Relaxed structures: amorphous Hf0.9Mg0.1O1.16N0.5 on 4H-SiC

The learned potential PET-MAD made the insulator by melting and quenching. DFT then relaxed each cell, the stacks only partly.

A periodic stack with two interfaces, and hydrogen caps where the channel is cut (C120H24Hf34Mg4N22O51Si120), relaxed in r2SCAN:
375
Lattice="9.2284 5.328 0 -9.2284 5.328 0 0 0 43.6724" pbc="T T T"
Si 1.58 2.62 0.038
Si -6.148 5.297 0.018
Si -3.007 5.321 -0.002
Si 0.078 5.274 0.046
Si 6.176 5.28 0.019
Si 4.658 7.931 0.01
Si 0.013 10.631 0.007
C 0.029 1.742 0.629
C -4.582 4.408 0.572
C -1.493 4.405 0.627
C 4.641 4.396 0.614
C -6.106 7.063 0.617
C -3.03 7.078 0.649
C 0.05 7.074 0.582
C 3.108 7.078 0.606
C 6.173 7.063 0.643
C -1.51 9.734 0.62
C 1.554 9.735 0.617
C 1.587 4.398 0.668
Si 0.003 1.771 2.514
Si -4.608 4.434 2.502
Si -1.53 4.434 2.514
Si 1.548 4.433 2.53
Si 4.617 4.43 2.505
Si -6.142 7.097 2.512
Si -3.068 7.1 2.518
Si 0.01 7.1 2.499
Si 3.081 7.099 2.506
Si 6.153 7.097 2.522
Si -1.535 9.761 2.51
Si 1.539 9.761 2.513
C -1.538 0.888 3.142
C 1.538 0.888 3.142
C -6.152 3.552 3.142
C -3.076 3.552 3.142
C 0 3.552 3.142
C 3.076 3.552 3.142
C 6.152 3.552 3.142
C -4.614 6.216 3.142
C -1.538 6.216 3.142
C 1.538 6.216 3.142
C 4.614 6.216 3.142
C 0 8.88 3.142
Si -1.538 0.888 5.036
Si 1.538 0.888 5.036
Si -6.152 3.552 5.036
Si -3.076 3.552 5.036
Si 0 3.552 5.036
Si 3.076 3.552 5.036
Si 6.152 3.552 5.036
Si -4.614 6.216 5.036
Si -1.538 6.216 5.036
Si 1.538 6.216 5.036
Si 4.614 6.216 5.036
Si 0 8.88 5.036
C -3.076 1.776 5.666
C 0 1.776 5.666
C 3.076 1.776 5.666
C -7.69 4.44 5.666
C -4.614 4.44 5.666
C -1.538 4.44 5.666
C 1.538 4.44 5.666
C 4.614 4.44 5.666
C 7.69 4.44 5.666
C -3.076 7.104 5.666
C 0 7.104 5.666
C 3.076 7.104 5.666
Si -3.076 1.776 7.554
Si 0 1.776 7.554
Si 3.076 1.776 7.554
Si -7.69 4.44 7.554
Si -4.614 4.44 7.554
Si -1.538 4.44 7.554
Si 1.538 4.44 7.554
Si 4.614 4.44 7.554
Si 7.69 4.44 7.554
Si -3.076 7.104 7.554
Si 0 7.104 7.554
Si 3.076 7.104 7.554
C 0 0 8.178
C -4.614 2.664 8.178
C -1.538 2.664 8.178
C 1.538 2.664 8.178
C 4.614 2.664 8.178
C -6.152 5.328 8.178
C -3.076 5.328 8.178
C 0 5.328 8.178
C 3.076 5.328 8.178
C 6.152 5.328 8.178
C -1.538 7.992 8.178
C 1.538 7.992 8.178
Si 0 0 10.071
Si -4.614 2.664 10.071
Si -1.538 2.664 10.071
Si 1.538 2.664 10.071
Si 4.614 2.664 10.071
Si -6.152 5.328 10.071
Si -3.076 5.328 10.071
Si 0 5.328 10.071
Si 3.076 5.328 10.071
Si 6.152 5.328 10.071
Si -1.538 7.992 10.071
Si 1.538 7.992 10.071
C -3.076 1.776 10.702
C 0 1.776 10.702
C 3.076 1.776 10.702
C -7.69 4.44 10.702
C -4.614 4.44 10.702
C -1.538 4.44 10.702
C 1.538 4.44 10.702
C 4.614 4.44 10.702
C 7.69 4.44 10.702
C -3.076 7.104 10.702
C 0 7.104 10.702
C 3.076 7.104 10.702
H -3.076 1.776 11.772
H 0 1.776 11.772
H 3.076 1.776 11.772
H -7.69 4.44 11.772
H -4.614 4.44 11.772
H -1.538 4.44 11.772
H 1.538 4.44 11.772
H 4.614 4.44 11.772
H 7.69 4.44 11.772
H -3.076 7.104 11.772
H 0 7.104 11.772
H 3.076 7.104 11.772
H -3.076 1.776 15.632
H 0 1.776 15.632
H 3.076 1.776 15.632
H -7.69 4.44 15.632
H -4.614 4.44 15.632
H -1.538 4.44 15.632
H 1.538 4.44 15.632
H 4.614 4.44 15.632
H 7.69 4.44 15.632
H -3.076 7.104 15.632
H 0 7.104 15.632
H 3.076 7.104 15.632
C -3.076 1.776 16.702
C 0 1.776 16.702
C 3.076 1.776 16.702
C -7.69 4.44 16.702
C -4.614 4.44 16.702
C -1.538 4.44 16.702
C 1.538 4.44 16.702
C 4.614 4.44 16.702
C 7.69 4.44 16.702
C -3.076 7.104 16.702
C 0 7.104 16.702
C 3.076 7.104 16.702
Si 0 0 17.333
Si -4.614 2.664 17.333
Si -1.538 2.664 17.333
Si 1.538 2.664 17.333
Si 4.614 2.664 17.333
Si -6.152 5.328 17.333
Si -3.076 5.328 17.333
Si 0 5.328 17.333
Si 3.076 5.328 17.333
Si 6.152 5.328 17.333
Si -1.538 7.992 17.333
Si 1.538 7.992 17.333
C 0 0 19.227
C -4.614 2.664 19.227
C -1.538 2.664 19.227
C 1.538 2.664 19.227
C 4.614 2.664 19.227
C -6.152 5.328 19.227
C -3.076 5.328 19.227
C 0 5.328 19.227
C 3.076 5.328 19.227
C 6.152 5.328 19.227
C -1.538 7.992 19.227
C 1.538 7.992 19.227
Si -3.076 1.776 19.85
Si 0 1.776 19.85
Si 3.076 1.776 19.85
Si -7.69 4.44 19.85
Si -4.614 4.44 19.85
Si -1.538 4.44 19.85
Si 1.538 4.44 19.85
Si 4.614 4.44 19.85
Si 7.69 4.44 19.85
Si -3.076 7.104 19.85
Si 0 7.104 19.85
Si 3.076 7.104 19.85
C -3.076 1.776 21.738
C 0 1.776 21.738
C 3.076 1.776 21.738
C -7.69 4.44 21.738
C -4.614 4.44 21.738
C -1.538 4.44 21.738
C 1.538 4.44 21.738
C 4.614 4.44 21.738
C 7.69 4.44 21.738
C -3.076 7.104 21.738
C 0 7.104 21.738
C 3.076 7.104 21.738
Si -1.538 0.888 22.368
Si 1.538 0.888 22.368
Si -6.152 3.552 22.368
Si -3.076 3.552 22.368
Si 0 3.552 22.368
Si 3.076 3.552 22.368
Si 6.152 3.552 22.368
Si -4.614 6.216 22.368
Si -1.538 6.216 22.368
Si 1.538 6.216 22.368
Si 4.614 6.216 22.368
Si 0 8.88 22.368
C -1.538 0.888 24.262
C 1.538 0.888 24.262
C -6.152 3.552 24.262
C -3.076 3.552 24.262
C 0 3.552 24.262
C 3.076 3.552 24.262
C 6.152 3.552 24.262
C -4.614 6.216 24.262
C -1.538 6.216 24.262
C 1.538 6.216 24.262
C 4.614 6.216 24.262
C 0 8.88 24.262
Si -3.072 1.776 24.886
Si -0.005 1.775 24.889
Si 3.071 1.777 24.896
Si -7.698 4.448 24.922
Si -4.624 4.448 24.886
Si -1.535 4.444 24.881
Si 1.533 4.447 24.875
Si 4.612 4.442 24.882
Si 7.683 4.442 24.916
Si -3.081 7.11 24.898
Si -0.013 7.112 24.903
Si 3.058 7.112 24.875
C 1.51 4.48 26.743
C 3.013 7.145 26.748
C -3.09 1.802 26.788
C -0.035 1.797 26.765
C 3.042 1.807 26.785
C -4.646 4.468 26.777
C -1.542 4.472 26.768
C 4.583 4.469 26.764
C 7.644 4.469 26.828
C -3.121 7.131 26.789
C -0.063 7.144 26.795
C -7.734 4.481 26.851
Si 3.036 5.368 27.347
Si 4.566 8.001 27.292
Si -1.54 2.715 27.389
Si 1.491 2.712 27.385
Si 4.569 2.702 27.386
Si -3.082 5.353 27.365
Si -0.008 5.375 27.374
Si 6.093 5.352 27.411
Si 1.459 8.017 27.441
Si -0.065 0.051 27.459
Si -6.184 5.38 27.47
Si -1.621 8.024 27.51
O 4.531 7.967 28.945
O 4.511 2.775 29.048
O -3.069 5.244 28.994
O 0.025 5.424 29.044
O 3.068 5.488 28.956
O -0.183 0.13 29.132
O -1.45 2.739 29.059
N 1.42 2.817 29.066
O 6.009 5.41 29.098
O 1.27 8.035 29.086
N -6.14 5.424 29.225
N -1.769 8.01 29.227
Hf -4.515 4.399 29.992
Mg 1.356 9.855 30.123
Hf -1.765 1.049 30.29
Hf 2.895 2.07 30.295
Hf 0.178 3.748 30.343
Hf -0.326 7.154 30.321
Hf 3.973 6.45 30.389
Hf -3.37 8.637 30.625
O -3.382 1.965 31.147
O 3.535 8.391 31.311
O 4.391 4.718 31.36
O -0.691 5.333 31.54
O 2.221 6.266 31.544
O -0.652 2.21 31.556
O 7.187 4.832 31.554
N -4.732 7.396 31.625
N 0.493 8.629 31.602
N 1.759 3.421 31.727
O -7.195 6.001 31.697
N -3.821 4.798 31.887
O -1.992 7.584 31.87
Hf 2.054 7.981 32.67
Hf -2.158 5.707 32.813
Hf -5.349 5.915 32.84
Hf -3.955 2.92 32.889
Hf 2.888 4.805 32.853
Hf 0.82 2.001 32.969
Hf -1.019 9.202 32.999
O 4.405 6.42 33.348
O -0.154 0.344 33.834
N -5.703 3.827 33.974
O -2.651 4.013 34.057
O 1.814 6.401 34.116
O -6.89 6.49 34.261
O 0.625 8.693 34.255
O -4.13 6.333 34.388
O -1.274 6.7 34.358
O -2.516 9.18 34.411
O 0.98 3.333 34.49
N 3.704 4.355 34.795
Hf 5.463 5.32 34.947
Mg 3.307 7.288 35.206
Hf -7.913 4.959 35.292
Hf -4.196 4.402 35.528
Hf 0.361 6.998 35.484
Hf 2.925 2.657 35.581
Mg -2.823 7.416 35.59
N 5.329 7.445 35.603
Mg 0.072 3.724 36.205
O -6.112 5.438 36.515
O -2.88 5.609 36.514
N 1.859 8.159 36.569
O -9.092 5.383 36.861
O 0.345 5.552 36.884
O -1.024 7.893 36.909
O 4.479 2.661 36.977
N 6.17 5.166 36.975
N 1.645 2.607 37.144
O -1.439 2.935 37.346
Hf -3.198 1.89 37.528
O -4.485 3.686 37.562
Hf -6.557 4.035 37.94
Hf -1.342 9.611 37.952
Hf 0.282 1.824 38.42
Hf -2.825 5.004 38.366
Hf 4.878 4.392 38.53
Hf -5.86 7.044 38.479
Hf 0.18 6.729 38.559
N -7.458 5.812 39.178
O 7.805 6.134 39.16
O 0.367 8.723 39.186
N 4.853 6.364 39.324
N -2.743 8.878 39.303
N -4.308 5.932 39.433
N 3.389 3.37 39.523
N -1.427 5.976 39.491
O 1.709 5.996 39.614
O 0.202 3.397 39.741
O -2.931 3.449 39.778
O 3.104 8.806 39.877
Hf 6.562 6.666 40.724
Hf 3.235 6.833 40.662
Hf -2.936 7.4 40.749
Hf 1.959 4.016 40.774
Hf 1.308 9.785 40.767
Hf -4.539 4.538 40.946
Hf -1.259 4.306 40.982
N -2.946 5.337 41.932
N -1.602 2.56 41.966
O -6.19 5.172 42.001
N 3.064 5.324 41.953
O -4.401 7.862 42.024
O -1.521 7.921 42.025
O 4.683 7.892 41.957
O 1.71 8.043 41.956
O 0.068 10.579 42.029
O 1.667 2.614 42.092
O 0.182 5.118 42.066
O 6.202 5.318 42.056
Si -4.554 7.947 43.647
Si 1.586 7.962 43.627
Si -1.513 2.606 43.664
Si 3.109 5.282 43.652
Si -1.5 7.957 43.656

A periodic stack with two interfaces, and hydrogen caps where the channel is cut (C120H24Hf34Mg4N22O51Si120), relaxed in r2SCAN:
375
Lattice="9.2284 5.328 0 -9.2284 5.328 0 0 0 43.8175" pbc="T T T"
Si 0.019 0.017 0.009
Si -4.658 2.688 0.013
Si -6.191 5.378 0.02
Si -3.111 5.314 0.064
Si -1.548 8.031 0.06
C -3.095 1.812 0.599
C -0.017 1.798 0.577
C 3.062 1.821 0.612
C -1.555 4.446 0.603
C -4.657 4.468 0.633
C 1.502 4.475 0.587
C 4.596 4.491 0.61
C 7.679 4.478 0.611
C -3.085 7.114 0.606
C -0.023 7.135 0.631
C 3.047 7.139 0.629
C -7.696 4.476 0.656
Si -3.077 1.779 2.494
Si -0.005 1.78 2.49
Si 3.071 1.786 2.505
Si -7.69 4.445 2.525
Si -4.624 4.443 2.523
Si -1.536 4.436 2.5
Si 1.531 4.446 2.489
Si 7.688 4.447 2.511
Si 4.609 4.453 2.497
Si -3.076 7.104 2.515
Si -0.002 7.105 2.514
Si 3.073 7.107 2.507
C -1.538 0.888 3.142
C 1.538 0.888 3.142
C -6.152 3.552 3.142
C -3.076 3.552 3.142
C 0 3.552 3.142
C 3.076 3.552 3.142
C 6.152 3.552 3.142
C -4.614 6.216 3.142
C -1.538 6.216 3.142
C 1.538 6.216 3.142
C 4.614 6.216 3.142
C 0 8.88 3.142
Si -1.538 0.888 5.036
Si 1.538 0.888 5.036
Si -6.152 3.552 5.036
Si -3.076 3.552 5.036
Si 0 3.552 5.036
Si 3.076 3.552 5.036
Si 6.152 3.552 5.036
Si -4.614 6.216 5.036
Si -1.538 6.216 5.036
Si 1.538 6.216 5.036
Si 4.614 6.216 5.036
Si 0 8.88 5.036
C -3.076 1.776 5.666
C 0 1.776 5.666
C 3.076 1.776 5.666
C -7.69 4.44 5.666
C -4.614 4.44 5.666
C -1.538 4.44 5.666
C 1.538 4.44 5.666
C 4.614 4.44 5.666
C 7.69 4.44 5.666
C -3.076 7.104 5.666
C 0 7.104 5.666
C 3.076 7.104 5.666
Si -3.076 1.776 7.554
Si 0 1.776 7.554
Si 3.076 1.776 7.554
Si -7.69 4.44 7.554
Si -4.614 4.44 7.554
Si -1.538 4.44 7.554
Si 1.538 4.44 7.554
Si 4.614 4.44 7.554
Si 7.69 4.44 7.554
Si -3.076 7.104 7.554
Si 0 7.104 7.554
Si 3.076 7.104 7.554
C 0 0 8.178
C -4.614 2.664 8.178
C -1.538 2.664 8.178
C 1.538 2.664 8.178
C 4.614 2.664 8.178
C -6.152 5.328 8.178
C -3.076 5.328 8.178
C 0 5.328 8.178
C 3.076 5.328 8.178
C 6.152 5.328 8.178
C -1.538 7.992 8.178
C 1.538 7.992 8.178
Si 0 0 10.071
Si -4.614 2.664 10.071
Si -1.538 2.664 10.071
Si 1.538 2.664 10.071
Si 4.614 2.664 10.071
Si -6.152 5.328 10.071
Si -3.076 5.328 10.071
Si 0 5.328 10.071
Si 3.076 5.328 10.071
Si 6.152 5.328 10.071
Si -1.538 7.992 10.071
Si 1.538 7.992 10.071
C -3.076 1.776 10.702
C 0 1.776 10.702
C 3.076 1.776 10.702
C -7.69 4.44 10.702
C -4.614 4.44 10.702
C -1.538 4.44 10.702
C 1.538 4.44 10.702
C 4.614 4.44 10.702
C 7.69 4.44 10.702
C -3.076 7.104 10.702
C 0 7.104 10.702
C 3.076 7.104 10.702
H -3.076 1.776 11.772
H 0 1.776 11.772
H 3.076 1.776 11.772
H -7.69 4.44 11.772
H -4.614 4.44 11.772
H -1.538 4.44 11.772
H 1.538 4.44 11.772
H 4.614 4.44 11.772
H 7.69 4.44 11.772
H -3.076 7.104 11.772
H 0 7.104 11.772
H 3.076 7.104 11.772
H -3.076 1.776 15.632
H 0 1.776 15.632
H 3.076 1.776 15.632
H -7.69 4.44 15.632
H -4.614 4.44 15.632
H -1.538 4.44 15.632
H 1.538 4.44 15.632
H 4.614 4.44 15.632
H 7.69 4.44 15.632
H -3.076 7.104 15.632
H 0 7.104 15.632
H 3.076 7.104 15.632
C -3.076 1.776 16.702
C 0 1.776 16.702
C 3.076 1.776 16.702
C -7.69 4.44 16.702
C -4.614 4.44 16.702
C -1.538 4.44 16.702
C 1.538 4.44 16.702
C 4.614 4.44 16.702
C 7.69 4.44 16.702
C -3.076 7.104 16.702
C 0 7.104 16.702
C 3.076 7.104 16.702
Si 0 0 17.333
Si -4.614 2.664 17.333
Si -1.538 2.664 17.333
Si 1.538 2.664 17.333
Si 4.614 2.664 17.333
Si -6.152 5.328 17.333
Si -3.076 5.328 17.333
Si 0 5.328 17.333
Si 3.076 5.328 17.333
Si 6.152 5.328 17.333
Si -1.538 7.992 17.333
Si 1.538 7.992 17.333
C 0 0 19.227
C -4.614 2.664 19.227
C -1.538 2.664 19.227
C 1.538 2.664 19.227
C 4.614 2.664 19.227
C -6.152 5.328 19.227
C -3.076 5.328 19.227
C 0 5.328 19.227
C 3.076 5.328 19.227
C 6.152 5.328 19.227
C -1.538 7.992 19.227
C 1.538 7.992 19.227
Si -3.076 1.776 19.85
Si 0 1.776 19.85
Si 3.076 1.776 19.85
Si -7.69 4.44 19.85
Si -4.614 4.44 19.85
Si -1.538 4.44 19.85
Si 1.538 4.44 19.85
Si 4.614 4.44 19.85
Si 7.69 4.44 19.85
Si -3.076 7.104 19.85
Si 0 7.104 19.85
Si 3.076 7.104 19.85
C -3.076 1.776 21.738
C 0 1.776 21.738
C 3.076 1.776 21.738
C -7.69 4.44 21.738
C -4.614 4.44 21.738
C -1.538 4.44 21.738
C 1.538 4.44 21.738
C 4.614 4.44 21.738
C 7.69 4.44 21.738
C -3.076 7.104 21.738
C 0 7.104 21.738
C 3.076 7.104 21.738
Si -1.538 0.888 22.369
Si 1.538 0.888 22.369
Si -6.152 3.552 22.369
Si -3.076 3.552 22.369
Si 0 3.552 22.369
Si 3.076 3.552 22.369
Si 6.152 3.552 22.369
Si -4.614 6.216 22.369
Si -1.538 6.216 22.369
Si 1.538 6.216 22.369
Si 4.614 6.216 22.369
Si 0 8.88 22.369
C -1.538 0.888 24.262
C 1.538 0.888 24.262
C -6.152 3.552 24.262
C -3.076 3.552 24.262
C 0 3.552 24.262
C 3.076 3.552 24.262
C 6.152 3.552 24.262
C -4.614 6.216 24.262
C -1.538 6.216 24.262
C 1.538 6.216 24.262
C 4.614 6.216 24.262
C 0 8.88 24.262
Si -3.071 1.776 24.891
Si 0.003 1.768 24.88
Si -4.611 4.435 24.929
Si -1.542 4.434 24.934
Si 1.544 4.435 24.88
Si 4.616 4.433 24.889
Si -6.146 7.095 24.887
Si -3.076 7.089 24.913
Si 0 7.096 24.897
Si 3.083 7.101 24.89
Si -1.533 9.761 24.877
Si 1.541 9.762 24.876
C 0.031 1.733 26.76
C 1.571 4.406 26.762
C 4.631 4.408 26.795
C -6.13 7.067 26.78
C -3.068 7.059 26.815
C 0.014 7.067 26.805
C 3.102 7.077 26.784
C 6.178 7.078 26.773
C -1.513 9.732 26.757
C 1.548 9.73 26.758
C -4.613 4.404 26.855
C -1.528 4.402 26.877
Si 6.19 5.297 27.343
Si -1.497 2.588 27.435
Si 1.564 2.624 27.355
Si -6.17 5.29 27.422
Si 0.046 5.28 27.414
Si 3.099 5.305 27.387
Si -4.6 7.953 27.407
Si -1.532 7.961 27.413
Si 1.562 7.961 27.361
Si 0.023 10.61 27.363
Si 4.648 7.941 27.46
Si -3.088 5.285 27.583
O 1.592 2.609 29.007
O 6.258 5.277 28.981
O -1.607 7.968 29.046
O 1.587 7.98 29.022
O 0.03 10.531 29.034
O -1.358 2.4 29.067
O 0.281 5.205 29.053
O -6.412 5.347 29.064
O 3.13 5.373 29.057
O 4.735 7.827 29.094
O -4.634 7.912 29.084
N -3.193 5.311 29.321
Hf -2.948 7.121 30.255
Hf 3.036 1.758 30.395
Hf 0.226 3.496 30.413
Hf 7.762 5.823 30.411
Hf 1.639 6.318 30.391
Hf 1.422 9.609 30.412
Hf 4.724 5.54 30.487
Hf -3.514 3.554 30.642
O 6.109 6.839 31.141
O -1.569 3.829 31.173
O -0.237 1.682 31.34
O 5.732 4.033 31.369
O -5.307 3.666 31.53
O -0.477 9.701 31.485
N 2.015 2.996 31.632
O -4.559 6.956 31.646
O 1.334 7.945 31.609
N 0.531 5.25 31.684
N -6.99 5.633 31.653
N 3.196 5.923 31.724
O -1.742 6.907 31.873
O -3.232 4.635 32.711
Hf -1.248 5.021 32.802
Hf 1.103 1.511 32.916
Hf -0.4 8.12 32.921
Hf 2.14 4.599 33.013
Hf -5.169 5.257 32.972
Mg 2.957 7.668 32.95
Hf 5.484 3.358 33.343
O 0.344 3.611 33.817
N 3.639 3.61 34.205
O -5.605 3.692 34.21
O 5.756 5.332 34.158
O 1.023 8.445 34.239
O -1.786 8.861 34.153
O -0.367 1.068 34.307
N -6.71 6.109 34.29
O -0.724 6.337 34.25
O -3.898 6.857 34.408
O 2.493 6.112 34.465
Hf 4.236 5.477 35.445
Hf -7.026 4.298 35.487
Hf 7.665 5.242 35.502
Mg 0.832 6.757 35.506
Hf -5.718 7.324 35.647
Hf 0.105 2.732 35.726
Mg -2.378 6.573 35.754
N 4.618 7.186 36.513
O 6.098 4.613 36.644
O 0.117 9.899 36.583
N 1.661 2.042 36.721
O 0.401 4.489 36.744
O -5.691 5.219 36.689
N -1.343 1.692 36.758
O 3.439 4.219 36.916
O -0.684 7.048 36.909
O 1.95 7.945 36.855
N -2.597 4.835 37.067
Hf -2.988 2.812 37.18
O -4.097 7.268 37.163
Mg 0.229 0.848 38.062
Hf 5.091 3.736 38.148
Hf -0.777 5.391 38.137
Hf -4.403 5.359 38.198
Hf 0.35 8.405 38.202
Hf 1.894 3.547 38.287
Hf 3.562 7.332 38.322
N -4.069 3.22 38.951
O 4.214 5.672 39.198
O 0.541 2.344 39.314
N 0.943 4.985 39.405
N 3.526 3.107 39.501
O -6.083 5.296 39.541
O -0.822 7.125 39.465
N 1.949 7.952 39.503
N 0.021 9.985 39.507
O 6.31 3.956 39.711
O -1.693 4.542 39.901
O -3.678 6.354 39.875
Hf -5.456 6.89 40.786
Hf 1.711 9.642 40.779
Hf 0.059 3.516 40.901
Hf -3.234 3.449 40.993
Hf 7.736 4.499 41.029
Hf 4.512 4.614 41.038
Hf -1.866 6.385 40.998
Hf 1.542 6.406 40.965
N -1.599 2.745 41.962
N 6.183 5.371 42.029
N -0.146 5.484 42.006
O 1.461 2.724 42.121
N 4.64 2.779 42.103
N 2.985 5.47 42.05
N 1.443 8.108 42.117
O -4.624 2.809 42.187
O -3.157 5.21 42.189
O -6.279 5.453 42.171
O -1.58 8.071 42.161
O 0.078 10.563 42.167
Si -1.564 2.67 43.716
Si 1.522 2.701 43.777
Si 4.607 2.72 43.798
Si -0.043 5.379 43.763
Si 3.037 5.382 43.774
Si 6.133 5.382 43.756
Si 1.511 8.043 43.804
